Relaxed surfaces of LaNdWO6 (I41cd)

Miller indices refer to the conventional cell with roughly a = 5.7 Å, c = 32.1 Å. A slab's termination, or an adsorbate's site, needn't be the most stable one. Unless it was free, the lattice is the bulk crystal's, which may come from another functional.

A (116) slab (16 La, 16 Nd, 96 O and 16 W atoms), relaxed in r2SCAN with the first 68 atoms held:
144
Lattice="8.1127 0 0 0 20.1299 0 0 0 28.9164" pbc="T T F"
O 2.06 0.686 12.013
O 6.053 0.707 11.985
O 0.032 10.772 11.985
O 4.025 10.751 12.013
O 7.466 4.258 12.144
O 6.731 14.323 12.144
O 4.703 4.247 12.159
O 1.382 14.312 12.159
O 6.075 6.906 12.426
O 0.009 16.971 12.426
La 0 1.686 12.75
La 4.056 1.686 12.75
W 2.028 5.16 12.84
W 6.084 5.16 12.84
La 2.028 11.751 12.75
La 6.084 11.751 12.75
W 0 15.225 12.84
W 4.056 15.225 12.84
Nd 0 8.575 12.886
Nd 4.056 8.575 12.886
Nd 2.028 18.64 12.886
Nd 6.084 18.64 12.886
O 2.019 3.417 13.253
O 4.066 13.482 13.253
O 0.642 6.074 13.523
O 3.414 6.063 13.537
O 2.671 16.128 13.537
O 5.442 16.139 13.523
O 2.011 9.516 13.64
O 6.102 9.554 13.59
O 4.074 19.581 13.64
O 8.095 19.619 13.59
O 6.094 2.636 14.282
O 8.103 12.701 14.282
O 6.094 5.231 14.634
O 8.103 15.296 14.634
O 4.088 8.32 15.216
O 8.081 8.299 15.244
O 1.997 18.385 15.216
O 6.116 18.364 15.244
O 0.646 1.795 15.39
O 3.41 1.806 15.376
O 2.675 11.871 15.376
O 5.438 11.86 15.39
O 2.019 4.454 15.657
O 4.066 14.519 15.657
La 2.028 9.299 15.981
La 6.084 9.299 15.981
La 0 19.364 15.981
La 4.056 19.364 15.981
W 2.028 2.708 16.071
W 6.084 2.708 16.071
Nd 0 6.123 16.117
Nd 4.056 6.123 16.117
W 0 12.772 16.071
W 4.056 12.772 16.071
Nd 2.028 16.188 16.117
Nd 6.084 16.188 16.117
O 6.075 0.965 16.484
O 0.009 11.03 16.484
O 4.699 3.622 16.754
O 7.47 3.611 16.769
O 2.046 7.102 16.821
O 1.386 13.687 16.754
O 6.727 13.676 16.769
O 4.039 17.167 16.821
O 6.067 7.064 16.871
O 0.018 17.129 16.871
O 6.11 8.354 8.041
O 8.088 18.419 8.041
O 2.031 3.138 8.844
O 4.054 13.203 8.844
O 6.072 3.102 8.886
O 0.012 13.167 8.886
O 0.624 6.588 9.026
O 3.39 6.623 9.006
O 2.001 9.248 8.993
O 2.694 16.688 9.006
O 5.46 16.653 9.026
O 4.083 19.313 8.993
La 4.063 4.137 9.494
La 8.099 4.065 9.493
La 6.098 14.13 9.493
La 2.021 14.202 9.494
W 2.002 7.537 9.614
W 4.082 17.602 9.614
Nd 2.09 0.923 9.72
Nd 6.009 0.909 9.721
O 6.066 5.917 9.748
W 6.099 7.735 9.656
Nd 0.075 10.974 9.721
Nd 3.995 10.988 9.72
O 0.018 15.982 9.748
W 8.098 17.8 9.656
O 0.01 1.766 10.324
O 6.075 11.831 10.324
O 4.038 1.9 10.388
O 4.697 8.583 10.417
O 7.508 8.564 10.435
O 2.046 11.965 10.388
O 1.388 18.648 10.417
O 6.689 18.629 10.435
O 2.036 5.067 11.059
O 4.049 15.132 11.059
O 2.034 7.721 11.417
O 4.05 17.786 11.417
O 2.035 0.144 17.474
O 4.05 10.209 17.474
O 2.035 2.801 17.849
O 4.049 12.866 17.849
O 4.027 5.893 18.454
O 0.02 5.971 18.493
O 1.386 9.333 18.496
O 6.703 9.348 18.47
O 2.057 15.958 18.454
O 6.064 16.036 18.493
O 4.699 19.398 18.496
O 7.495 19.413 18.47
O 6.064 1.964 19.088
O 0.021 12.029 19.088
W 6.096 0.141 19.233
La 2.07 6.842 19.191
La 6.026 6.873 19.181
W 8.101 10.206 19.233
La 0.058 16.938 19.181
La 4.014 16.907 19.191
W 2.005 0.358 19.273
Nd 4.07 3.673 19.319
Nd 8.09 3.723 19.317
W 4.08 10.423 19.273
Nd 2.015 13.738 19.319
Nd 6.107 13.788 19.317
O 0.613 1.318 19.83
O 5.471 11.383 19.83
O 3.396 1.295 19.856
O 4.083 8.739 19.925
O 2.688 11.36 19.856
O 2.001 18.804 19.925
O 2.029 4.627 20.023
O 6.072 4.684 19.97
O 0.013 14.749 19.97
O 4.055 14.692 20.023
O 8.088 9.641 20.865
O 6.11 19.706 20.865

A (100) slab (16 La, 16 Nd, 96 O and 16 W atoms), relaxed in r2SCAN with the first 48 atoms held:
144
Lattice="5.7365 0 0 0 32.0704 0 0 0 27.0934" pbc="T T F"
W 2.868 -0.001 12.113
Nd 0 2.747 12.113
La 2.868 5.195 12.113
W 0 8.016 12.113
Nd 2.868 10.765 12.113
La 0 13.212 12.113
W 2.868 16.034 12.113
Nd 0 18.782 12.113
La 2.868 21.23 12.113
W 0 24.052 12.113
Nd 2.868 26.8 12.113
La 0 29.248 12.113
O 1.895 1.14 13.099
O 4.766 6.878 13.096
O 0.986 9.158 13.086
O 1.885 14.895 13.083
O 3.842 17.175 13.099
O 0.97 22.913 13.096
O 4.75 25.193 13.086
O 3.852 30.931 13.083
O 4.268 3.953 13.537
O 4.312 11.97 13.512
O 1.469 19.988 13.537
O 1.424 28.005 13.512
O 1.399 3.953 13.557
O 1.444 11.97 13.581
O 4.337 19.988 13.557
O 4.293 28.005 13.581
O 4.763 1.14 13.994
O 1.898 6.878 13.997
O 3.855 9.158 14.007
O 4.753 14.895 14.01
O 0.973 17.175 13.994
O 3.839 22.913 13.997
O 1.882 25.193 14.007
O 0.984 30.931 14.01
W 0 -0.001 14.981
Nd 2.868 2.747 14.981
La 0 5.195 14.981
W 2.868 8.016 14.981
Nd 0 10.765 14.981
La 2.868 13.212 14.981
W 0 16.034 14.981
Nd 2.868 18.782 14.981
La 0 21.23 14.981
W 2.868 24.052 14.981
Nd 0 26.8 14.981
La 2.868 29.248 14.981
O 1.605 3.935 8.066
O 1.399 11.992 8.061
O 4.132 19.97 8.066
O 4.337 28.027 8.061
O 1.843 7.322 8.265
O 4.545 15.308 8.265
O 3.894 23.357 8.265
O 1.192 31.344 8.265
O 4.57 0.928 8.365
O 4.223 8.963 8.38
O 1.167 16.963 8.365
O 1.514 24.998 8.38
La 0.341 5.208 9.185
La 2.7 13.238 9.194
La 5.396 21.244 9.185
La 3.036 29.273 9.194
W 0.023 0.038 9.318
Nd 2.826 2.635 9.325
W 3.006 8.092 9.325
Nd 0.176 10.693 9.31
W 5.714 16.073 9.318
Nd 2.911 18.67 9.325
W 2.731 24.128 9.325
Nd 5.56 26.728 9.31
O 3.802 6.729 10.204
O 0.867 14.727 10.158
O 1.934 22.764 10.204
O 4.869 30.762 10.158
O 0.962 1.286 10.275
O 2.008 9.319 10.253
O 4.775 17.321 10.275
O 3.729 25.355 10.253
O 4.302 11.957 10.429
O 1.435 27.992 10.429
O 4.41 3.888 10.452
O 1.326 19.923 10.452
O 1.513 3.967 10.78
O 1.446 11.996 10.809
O 4.224 20.002 10.78
O 4.291 28.031 10.809
O 3.925 1.069 11.146
O 1 6.923 11.109
O 3.854 14.932 11.115
O 1.811 17.104 11.146
O 4.737 22.958 11.109
O 1.882 30.967 11.115
O 4.704 9.114 11.152
O 1.032 25.149 11.152
O 1.057 1.069 15.947
O 1.836 9.114 15.942
O 4.679 17.104 15.947
O 3.9 25.149 15.942
O 3.868 6.923 15.985
O 0.986 14.932 15.979
O 1.869 22.958 15.985
O 4.75 30.967 15.979
O 4.381 3.967 16.313
O 4.314 11.996 16.284
O 1.355 20.002 16.313
O 1.422 28.031 16.284
O 1.542 3.888 16.642
O 4.195 19.923 16.642
O 1.434 11.957 16.664
O 4.303 27.992 16.664
O 3.83 1.286 16.818
O 4.876 9.319 16.841
O 1.907 17.321 16.818
O 0.86 25.355 16.841
O 0.934 6.729 16.89
O 3.735 14.727 16.935
O 4.802 22.764 16.89
O 2.001 30.762 16.935
W 2.891 0.038 17.775
Nd 5.694 2.635 17.768
W 0.138 8.092 17.768
Nd 3.044 10.693 17.783
W 2.845 16.073 17.775
Nd 0.042 18.67 17.768
W 5.599 24.128 17.768
Nd 2.692 26.728 17.783
La 3.209 5.208 17.909
La 5.568 13.238 17.9
La 2.528 21.244 17.909
La 0.168 29.273 17.9
O 1.702 0.928 18.729
O 1.354 8.963 18.714
O 4.035 16.963 18.729
O 4.382 24.998 18.714
O 4.711 7.322 18.829
O 1.676 15.308 18.828
O 1.026 23.357 18.829
O 4.06 31.344 18.828
O 4.473 3.935 19.028
O 4.267 11.992 19.033
O 1.263 19.97 19.028
O 1.469 28.027 19.033

A (112) slab (12 La, 12 Nd, 72 O and 12 W atoms), relaxed in r2SCAN with the first 36 atoms held:
108
Lattice="8.1127 0 0 0 16.5403 0 0 0 26.747" pbc="T T F"
O 2.037 6.509 11.752
O 8.103 14.779 11.752
Nd 2.028 2.166 12.079
Nd 6.084 2.166 12.079
Nd 0 10.436 12.079
Nd 4.056 10.436 12.079
O 4.066 0.45 12.308
O 4.039 3.342 12.344
O 6.075 8.72 12.308
O 6.102 11.612 12.344
O 0.018 3.327 12.405
O 2.011 11.597 12.405
O 4.703 6.168 13.101
O 7.466 6.173 13.083
O 2.675 14.443 13.083
O 5.438 14.438 13.101
W 2.028 7.274 13.371
W 6.084 7.274 13.371
W 0 15.544 13.371
W 4.056 15.544 13.371
O 1.386 0.113 13.642
O 0.642 8.383 13.642
O 6.727 0.108 13.66
O 3.414 8.378 13.66
O 6.053 2.841 14.324
O 4.088 11.112 14.324
O 2.06 2.833 14.358
O 2.019 5.832 14.432
O 8.081 11.103 14.358
O 0.009 14.102 14.432
La 0 4.041 14.645
La 4.056 4.041 14.645
La 2.028 12.311 14.645
La 6.084 12.311 14.645
O 6.094 8.041 14.995
O 4.047 16.311 14.995
O 4.02 0.073 7.738
O 6.121 8.344 7.738
O 0.017 1.135 8.194
O 2.011 9.406 8.194
Nd 1.949 2.945 8.359
Nd 6.167 2.911 8.362
O 4.069 3.782 8.364
O 8.097 4.055 8.393
Nd 0.079 11.215 8.359
Nd 3.974 11.181 8.362
O 6.072 12.052 8.364
O 2.044 12.325 8.393
O 3.349 7.037 9.25
O 6.792 15.307 9.25
O 0.543 7.161 9.317
O 1.485 15.432 9.317
W 4.031 0.095 9.467
W 2.001 8.148 9.495
W 6.11 8.365 9.467
W 0.027 16.418 9.495
O 5.488 1.102 9.845
O 4.653 9.372 9.845
O 2.652 1.199 9.885
O 7.489 9.469 9.885
O 6.048 6.722 10.216
O 4.093 14.993 10.216
O 6.118 3.802 10.401
O 1.988 3.859 10.373
O 0.04 12.13 10.373
O 4.023 12.073 10.401
La 4.068 4.991 10.573
La 8.093 5.067 10.632
La 2.048 13.337 10.632
La 6.073 13.262 10.573
O 8.098 0.839 11.029
O 2.042 9.109 11.029
O 6.103 5.419 15.709
O 4.038 13.689 15.709
Nd 2.016 1.214 16.14
Nd 6.116 1.16 16.079
Nd 4.025 9.431 16.079
Nd 0.012 9.484 16.14
O 8.091 2.386 16.332
O 2.05 10.656 16.332
O 4.096 2.304 16.387
O 6.045 10.574 16.387
O 1.977 7.813 16.494
O 0.051 16.083 16.494
O 3.425 5.027 16.883
O 0.623 5.166 16.93
O 6.716 13.297 16.883
O 1.405 13.436 16.93
W 6.031 6.387 17.233
W 4.11 14.657 17.233
W 2.077 6.178 17.28
W 8.064 14.448 17.28
O 4.556 7.372 17.36
O 5.585 15.642 17.36
O 7.367 7.518 17.462
O 2.773 15.788 17.462
O 6.118 2.147 18.31
O 2.007 2.355 18.32
O 4.022 10.417 18.31
O 0.021 10.625 18.32
La 4.126 3.208 18.427
La 8.05 3.271 18.418
La 2.091 11.541 18.418
La 6.015 11.478 18.427
O 6.046 5.148 18.543
O 4.095 13.418 18.543
O 2.085 6.238 19.009
O 8.056 14.509 19.009

A (114) slab (12 La, 12 Nd, 72 O and 12 W atoms), relaxed in r2SCAN with the first 46 atoms held:
108
Lattice="8.1127 0 0 4.0563 17.9706 0 0 0 28.1873" pbc="T T F"
La 6.084 12.705 11.913
La 10.141 12.705 11.913
O 5.442 17.161 11.884
O 10.783 17.152 11.9
O 4.066 14.499 12.096
O 6.075 7.881 12.465
Nd 4.056 9.605 12.617
Nd 8.113 9.605 12.617
O 4.703 5.217 12.681
O 7.466 5.226 12.664
O 6.053 1.704 13.146
O 6.102 10.695 13.133
O 8.103 16.531 13.128
O 2.06 1.688 13.177
W 2.028 6.237 13.186
W 6.084 6.237 13.186
O 10.123 10.667 13.19
O 8.103 13.915 13.249
La 4.056 2.804 13.722
La 8.113 2.804 13.722
O 3.414 7.252 13.71
O 8.755 7.26 13.693
O 2.019 4.598 13.905
O 4.066 15.951 14.275
Nd 6.084 17.675 14.427
Nd 10.141 17.675 14.427
O 5.438 13.287 14.49
O 10.787 13.295 14.474
O 8.095 0.794 14.943
O 6.094 6.63 14.938
O 4.074 0.766 14.999
O 4.088 9.773 14.956
O 8.081 9.757 14.987
W 4.056 14.307 14.996
W 8.113 14.307 14.996
O 6.094 4.014 15.059
La 6.084 10.874 15.532
La 10.141 10.874 15.532
O 6.727 15.321 15.519
O 9.498 15.33 15.503
O 8.122 12.667 15.715
O 2.019 6.05 16.084
Nd 4.056 7.774 16.237
Nd 8.113 7.774 16.237
O 3.41 3.394 16.284
O 8.759 3.386 16.3
O 6.099 8.353 7.971
O 10.108 9.321 8.641
O 3.409 6.844 9.179
O 8.706 6.82 9.217
Nd 3.993 11.123 9.21
Nd 8.18 11.136 9.203
O 6.079 11.955 9.383
O 10.149 12.179 9.502
O 6.07 3.423 9.644
O 2.031 3.463 9.622
W 2.001 7.821 9.638
O 4.047 16.206 9.628
W 6.099 8.075 9.673
La 8.094 4.477 10.103
La 4.066 4.553 10.088
O 6.07 6.317 10.089
O 4.671 9.036 10.251
O 7.522 9.044 10.26
O 8.109 17.635 10.465
Nd 6.003 1.444 10.886
Nd 2.097 1.461 10.881
O 6.729 15.025 10.953
O 9.488 15.045 10.972
O 8.119 2.391 11.322
O 2.034 8.486 11.332
O 4.041 2.546 11.37
O 2.036 5.834 11.438
O 4.039 11.585 11.397
O 8.129 11.605 11.376
W 4.055 16.149 11.355
W 8.102 16.055 11.377
O 4.051 14.713 16.739
O 2.01 0.031 16.788
W 2.029 4.397 16.828
W 6.092 4.504 16.801
O 6.07 8.829 16.797
O 2.042 8.866 16.755
O 10.169 17.908 16.758
O 4.048 12.047 16.851
O 4.703 5.529 17.185
O 7.469 5.544 17.206
La 4.12 1.039 17.304
La 8.064 1.008 17.322
O 6.083 2.944 17.728
O 6.685 11.444 17.945
O 9.508 11.466 17.959
Nd 10.126 15.899 17.998
Nd 6.111 15.952 17.986
O 8.13 14.197 18.053
W 8.09 12.441 18.52
W 4.085 12.7 18.545
O 4.055 16.956 18.529
O 8.127 17.011 18.485
O 2.037 4.348 18.558
O 4.041 8.289 18.628
O 8.124 8.451 18.699
O 5.503 13.71 18.927
La 6.031 9.263 19.001
La 10.191 9.289 18.993
O 10.795 13.707 18.969
O 4.084 11.215 19.551
O 8.091 12.198 20.227
